Relaxed structures: P63mc BeO(11-20) on Fm-3m BaF2(110)

4 cells of BeO(11-20) on 3 of BaF2(110), with [0001] along [1-10]; the film is strained by −0.3% and −0.9% in the plane and +0.4% along its normal. The learned potential PET-MAD placed the film on the substrate, for up to three pairs of terminations. DFT then relaxed up to 6 Å on each side of the interface, with the rest of the substrate held and the rest of the film rigid, and the same atoms of each slab alone.

The interface (27 Ba, 96 Be, 54 F and 96 O atoms), relaxed in r2SCAN+rVV10:
273
Lattice="4.3524 0 0 0 18.4657 0 0 0 48" pbc="T T F"
F 2.176 1.424 6.684
F 2.177 4.73 6.673
F 2.176 7.579 6.684
F 2.177 10.885 6.673
F 2.176 13.734 6.684
F 2.177 17.04 6.673
Ba 4.351 0 6.761
Ba 4.351 6.155 6.761
Ba 4.351 12.31 6.761
Ba 2.174 3.079 8.739
Ba 2.174 9.234 8.739
Ba 2.174 15.39 8.739
F 0 1.529 8.818
F 4.351 4.629 8.817
F 0 7.684 8.818
F 4.351 10.784 8.817
F 0 13.839 8.818
F 4.351 16.939 8.817
Ba 4.351 0.001 11.012
F 2.175 1.545 10.98
F 2.177 4.61 10.98
Ba 4.351 6.156 11.012
F 2.175 7.7 10.98
F 2.177 10.765 10.98
Ba 4.351 12.311 11.012
F 2.175 13.856 10.98
F 2.177 16.921 10.98
F 0 1.539 13.178
Ba 2.176 3.078 13.178
F 0 4.616 13.178
F 0 7.694 13.178
Ba 2.176 9.233 13.178
F 0 10.772 13.178
F 0 13.849 13.178
Ba 2.176 15.388 13.178
F 0 16.927 13.178
Ba 0 0 15.355
F 2.176 1.539 15.355
F 2.176 4.616 15.355
Ba 0 6.155 15.355
F 2.176 7.694 15.355
F 2.176 10.772 15.355
Ba 0 12.31 15.355
F 2.176 13.849 15.355
F 2.176 16.927 15.355
F 0 1.539 17.531
Ba 2.176 3.078 17.531
F 0 4.616 17.531
F 0 7.694 17.531
Ba 2.176 9.233 17.531
F 0 10.772 17.531
F 0 13.849 17.531
Ba 2.176 15.388 17.531
F 0 16.927 17.531
Ba 0.016 -0.001 19.727
F 2.2 1.504 19.656
F 2.194 4.638 19.667
Ba 0.01 6.156 19.714
F 2.154 10.756 19.731
Ba 4.335 12.313 19.691
F 2.156 13.871 19.724
F 2.186 16.916 19.737
F 2.18 7.72 19.758
F 0.057 4.595 21.805
F 4.299 10.763 21.82
F 4.313 13.92 21.78
F 0.085 1.492 21.856
Ba 2.244 3.029 21.858
Ba 2.163 15.394 21.912
F 4.339 7.693 22.031
Ba 2.148 9.283 21.95
F 0.005 16.951 22.075
F 2.312 1.252 23.715
F 2.236 4.79 23.742
F 2.038 10.974 23.796
F 2.028 13.815 23.844
Ba 4.219 12.394 23.925
Ba 0.055 6.054 24.01
Ba 0.151 0.015 24.162
F 2.476 7.68 24.916
F 2.473 17.009 24.922
Be 2.203 7.2 26.409
Be 2.177 16.399 26.363
O 2.814 14.946 26.549
O 0.6 16.504 26.529
O 2.842 1.155 26.58
O 0.647 2.668 26.578
O 2.838 5.707 26.58
O 0.622 7.199 26.579
O 2.837 10.393 26.587
O 0.634 11.88 26.558
Be 2.156 2.522 26.749
Be 4.326 10.499 26.795
Be 2.138 11.725 26.796
Be 4.292 15.154 26.769
Be 4.303 1.357 26.909
Be 4.285 5.912 26.953
Be 2.271 0.303 27.845
Be 0.084 8.048 27.829
O 2.796 8.029 27.829
Be 2.279 9.542 27.838
Be 2.251 14.221 27.826
Be 0.069 17.273 27.822
O 2.786 17.266 27.826
O 0.623 0.362 27.893
O 2.795 3.418 27.897
Be 0.086 3.457 27.888
Be 2.263 4.97 27.861
O 0.63 9.583 27.88
Be 0.07 12.695 27.867
O 2.781 12.658 27.889
O 0.605 14.211 27.877
O 0.626 4.958 27.956
O 2.796 1.104 29.246
O 0.614 7.283 29.241
Be 2.264 7.281 29.204
O 2.794 10.339 29.243
O 0.611 11.897 29.237
O 2.787 14.96 29.235
O 0.608 16.517 29.226
Be 2.258 16.509 29.189
Be 0.085 1.104 29.292
Be 2.261 2.646 29.27
O 0.614 2.654 29.254
Be 0.087 5.745 29.312
O 2.799 5.729 29.252
Be 0.083 10.347 29.268
Be 2.259 11.888 29.269
Be 0.076 14.978 29.255
O 0.62 0.344 30.601
Be 2.265 0.333 30.591
Be 0.085 3.421 30.6
O 2.795 3.422 30.595
O 0.622 4.963 30.611
Be 2.265 4.969 30.594
Be 0.084 8.041 30.585
O 2.793 8.036 30.579
O 0.619 9.585 30.593
Be 2.264 9.575 30.588
Be 0.084 12.662 30.592
O 2.792 12.656 30.593
O 0.615 14.203 30.588
Be 2.26 14.209 30.581
Be 0.082 17.261 30.579
O 2.791 17.264 30.577
Be 0.085 1.115 31.939
O 2.793 1.111 31.939
O 0.616 2.66 31.939
Be 2.261 2.656 31.939
Be 0.085 5.732 31.939
O 2.793 5.727 31.939
O 0.616 7.277 31.939
Be 2.261 7.272 31.939
Be 0.085 10.348 31.939
O 2.793 10.344 31.939
O 0.616 11.893 31.939
Be 2.261 11.889 31.939
Be 0.085 14.964 31.939
O 2.793 14.96 31.939
O 0.616 16.509 31.939
Be 2.261 16.505 31.939
Be 2.261 0.348 33.289
O 0.616 0.352 33.289
Be 0.085 3.424 33.289
O 2.793 3.419 33.289
O 0.616 4.968 33.289
Be 2.261 4.964 33.289
Be 0.085 8.04 33.289
O 2.793 8.036 33.289
O 0.616 9.585 33.289
Be 2.261 9.581 33.289
Be 0.085 12.656 33.289
O 2.793 12.652 33.289
O 0.616 14.201 33.289
Be 2.261 14.197 33.289
Be 0.085 17.273 33.289
O 2.793 17.268 33.289
Be 0.085 1.115 34.639
O 2.793 1.111 34.639
O 0.616 2.66 34.639
Be 2.261 2.656 34.639
Be 0.085 5.732 34.639
O 2.793 5.727 34.639
O 0.616 7.277 34.639
Be 2.261 7.272 34.639
Be 0.085 10.348 34.639
O 2.793 10.344 34.639
O 0.616 11.893 34.639
Be 2.261 11.889 34.639
Be 0.085 14.964 34.639
O 2.793 14.96 34.639
O 0.616 16.509 34.639
Be 2.261 16.505 34.639
Be 2.261 0.348 35.989
O 0.616 0.352 35.989
Be 0.085 3.424 35.989
O 2.793 3.419 35.989
O 0.616 4.968 35.989
Be 2.261 4.964 35.989
Be 0.085 8.04 35.989
O 2.793 8.036 35.989
O 0.616 9.585 35.989
Be 2.261 9.581 35.989
Be 0.085 12.656 35.989
O 2.793 12.652 35.989
O 0.616 14.201 35.989
Be 2.261 14.197 35.989
Be 0.085 17.273 35.989
O 2.793 17.268 35.989
Be 0.085 1.115 37.339
O 2.793 1.111 37.339
O 0.616 2.66 37.339
Be 2.261 2.656 37.339
Be 0.085 5.732 37.339
O 2.793 5.727 37.339
O 0.616 7.277 37.339
Be 2.261 7.272 37.339
Be 0.085 10.348 37.339
O 2.793 10.344 37.339
O 0.616 11.893 37.339
Be 2.261 11.889 37.339
Be 0.085 14.964 37.339
O 2.793 14.96 37.339
O 0.616 16.509 37.339
Be 2.261 16.505 37.339
Be 2.256 0.342 38.665
O 0.616 0.356 38.681
Be 0.081 3.429 38.665
O 2.793 3.415 38.681
O 0.616 4.972 38.681
Be 2.256 4.959 38.665
Be 0.081 8.045 38.665
O 2.793 8.031 38.681
O 0.616 9.589 38.681
Be 2.256 9.575 38.665
O 2.793 12.648 38.681
Be 0.081 12.662 38.665
O 0.616 14.205 38.681
Be 2.256 14.192 38.665
Be 0.081 17.278 38.665
O 2.793 17.264 38.681
O 2.797 1.109 40.039
O 0.621 2.663 40.039
O 2.797 5.725 40.039
O 0.621 7.279 40.039
O 2.797 10.341 40.039
O 0.621 11.896 40.039
O 2.797 14.958 40.039
O 0.621 16.512 40.039
Be 0.088 1.132 40.072
Be 2.263 2.639 40.073
Be 0.088 5.749 40.072
Be 2.263 7.256 40.073
Be 0.088 10.365 40.072
Be 2.263 11.872 40.073
Be 0.088 14.981 40.072
Be 2.263 16.489 40.073
Be 2.153 0.184 41.166
Be 4.329 3.589 41.165
Be 2.153 4.8 41.166
Be 4.329 8.205 41.165
Be 2.153 9.417 41.166
Be 4.329 12.822 41.165
Be 2.153 14.033 41.166
Be 4.329 17.438 41.165
O 0.653 0.334 41.348
O 2.829 3.437 41.348
O 0.653 4.951 41.348
O 2.829 8.054 41.348
O 0.653 9.567 41.348
O 2.829 12.67 41.348
O 0.653 14.184 41.348
O 2.829 17.287 41.348

The strained slab of P63mc BeO(11-20) alone (96 Be and 96 O atoms), relaxed in r2SCAN+rVV10:
192
Lattice="4.3524 0 0 0 18.4657 0 0 0 28" pbc="T T F"
O 2.828 1.135 6.609
O 0.652 2.642 6.609
O 2.828 5.752 6.609
O 0.652 7.259 6.609
O 2.828 10.368 6.609
O 0.652 11.875 6.609
O 2.828 14.984 6.609
O 0.652 16.492 6.609
Be 4.329 1.28 6.783
Be 2.152 2.497 6.783
Be 4.329 5.897 6.783
Be 2.152 7.113 6.783
Be 4.329 10.513 6.783
Be 2.152 11.73 6.783
Be 4.329 15.13 6.783
Be 2.152 16.346 6.783
Be 2.267 0.335 7.878
O 0.621 0.358 7.915
Be 0.091 3.442 7.878
O 2.797 3.42 7.915
O 0.621 4.974 7.915
Be 2.267 4.952 7.878
O 2.797 8.036 7.915
Be 0.091 8.058 7.878
O 0.621 9.591 7.915
Be 2.267 9.568 7.878
Be 0.091 12.675 7.878
O 2.797 12.652 7.915
O 0.621 14.207 7.915
Be 2.267 14.185 7.878
Be 0.091 17.291 7.878
O 2.797 17.269 7.915
Be 0.086 1.121 9.292
O 2.794 1.11 9.278
O 0.618 2.667 9.278
Be 2.262 2.656 9.292
Be 0.086 5.738 9.292
O 2.794 5.726 9.278
O 0.618 7.284 9.278
Be 2.262 7.273 9.292
O 2.794 10.343 9.278
Be 0.086 10.354 9.292
O 0.618 11.9 9.278
Be 2.262 11.889 9.292
Be 0.086 14.97 9.292
O 2.794 14.959 9.278
O 0.618 16.516 9.278
Be 2.262 16.505 9.292
O 0.62 0.353 10.626
Be 2.264 0.35 10.622
Be 0.088 3.426 10.621
O 2.796 3.424 10.626
O 0.62 4.97 10.626
Be 2.264 4.967 10.622
Be 0.088 8.043 10.621
O 2.796 8.04 10.626
O 0.62 9.586 10.626
Be 2.264 9.583 10.621
Be 0.087 12.659 10.621
O 2.796 12.656 10.626
O 0.62 14.203 10.626
Be 2.264 14.2 10.621
Be 0.088 17.276 10.621
O 2.796 17.273 10.626
Be 0.087 1.118 11.971
O 2.794 1.114 11.972
O 0.618 2.663 11.972
Be 2.263 2.659 11.972
Be 0.087 5.734 11.971
O 2.794 5.73 11.972
O 0.618 7.279 11.972
Be 2.263 7.275 11.972
O 2.794 10.347 11.972
Be 0.087 10.351 11.971
O 0.618 11.896 11.972
Be 2.263 11.892 11.972
Be 0.087 14.967 11.971
O 2.794 14.963 11.972
O 0.618 16.512 11.972
Be 2.263 16.508 11.972
O 0.618 0.355 13.322
Be 2.263 0.35 13.322
Be 0.087 3.426 13.322
O 2.794 3.422 13.322
O 0.618 4.971 13.322
Be 2.263 4.967 13.322
Be 0.087 8.043 13.322
O 2.794 8.038 13.322
O 0.618 9.588 13.322
Be 2.263 9.583 13.322
Be 0.087 12.659 13.322
O 2.794 12.655 13.322
O 0.618 14.204 13.322
Be 2.263 14.2 13.322
Be 0.087 17.276 13.322
O 2.794 17.271 13.322
Be 0.087 1.118 14.671
O 2.794 1.114 14.672
O 0.618 2.663 14.672
Be 2.263 2.659 14.672
Be 0.087 5.734 14.671
O 2.794 5.73 14.672
O 0.618 7.279 14.672
Be 2.263 7.275 14.672
O 2.794 10.347 14.672
Be 0.087 10.351 14.671
O 0.618 11.896 14.672
Be 2.263 11.892 14.672
Be 0.087 14.967 14.671
O 2.794 14.963 14.672
O 0.618 16.512 14.672
Be 2.263 16.508 14.672
O 0.618 0.355 16.022
Be 2.263 0.35 16.022
Be 0.087 3.426 16.021
O 2.794 3.422 16.022
O 0.618 4.971 16.022
Be 2.263 4.967 16.022
Be 0.087 8.043 16.021
O 2.794 8.038 16.022
O 0.618 9.588 16.022
Be 2.263 9.583 16.022
Be 0.087 12.659 16.021
O 2.794 12.655 16.022
O 0.618 14.204 16.022
Be 2.263 14.2 16.022
Be 0.087 17.276 16.021
O 2.794 17.271 16.022
Be 0.087 1.118 17.371
O 2.794 1.114 17.372
O 0.618 2.663 17.372
Be 2.263 2.659 17.372
Be 0.087 5.734 17.371
O 2.794 5.73 17.372
O 0.618 7.279 17.372
Be 2.263 7.275 17.372
O 2.794 10.347 17.372
Be 0.087 10.351 17.371
O 0.618 11.896 17.372
Be 2.263 11.892 17.372
Be 0.087 14.967 17.371
O 2.794 14.963 17.372
O 0.618 16.512 17.372
Be 2.263 16.508 17.372
Be 2.258 0.345 18.697
O 0.617 0.358 18.713
Be 0.082 3.432 18.697
O 2.794 3.418 18.714
O 0.617 4.975 18.713
Be 2.258 4.962 18.697
Be 0.082 8.048 18.697
O 2.794 8.034 18.714
O 0.617 9.591 18.713
Be 2.258 9.578 18.697
Be 0.082 12.664 18.697
O 2.794 12.651 18.714
O 0.617 14.208 18.713
Be 2.258 14.194 18.697
Be 0.082 17.281 18.697
O 2.794 17.267 18.714
Be 0.089 1.135 20.104
O 2.799 1.111 20.072
Be 2.265 2.642 20.105
O 0.622 2.666 20.072
O 2.799 5.728 20.072
Be 0.089 5.751 20.104
O 0.622 7.282 20.072
Be 2.265 7.259 20.105
O 2.799 10.344 20.072
Be 0.089 10.368 20.104
O 0.622 11.899 20.072
Be 2.265 11.875 20.105
Be 0.089 14.984 20.104
O 2.799 14.961 20.072
O 0.622 16.515 20.072
Be 2.265 16.491 20.105
Be 2.155 0.187 21.198
Be 4.33 3.592 21.198
Be 2.155 4.803 21.198
Be 4.33 8.208 21.198
Be 2.155 9.419 21.198
Be 4.33 12.825 21.198
Be 2.155 14.036 21.198
Be 4.33 17.441 21.198
O 0.654 0.337 21.38
O 2.83 3.44 21.381
O 0.654 4.954 21.38
O 2.83 8.056 21.381
O 0.654 9.57 21.38
O 2.83 12.673 21.381
O 0.654 14.186 21.38
O 2.83 17.289 21.381
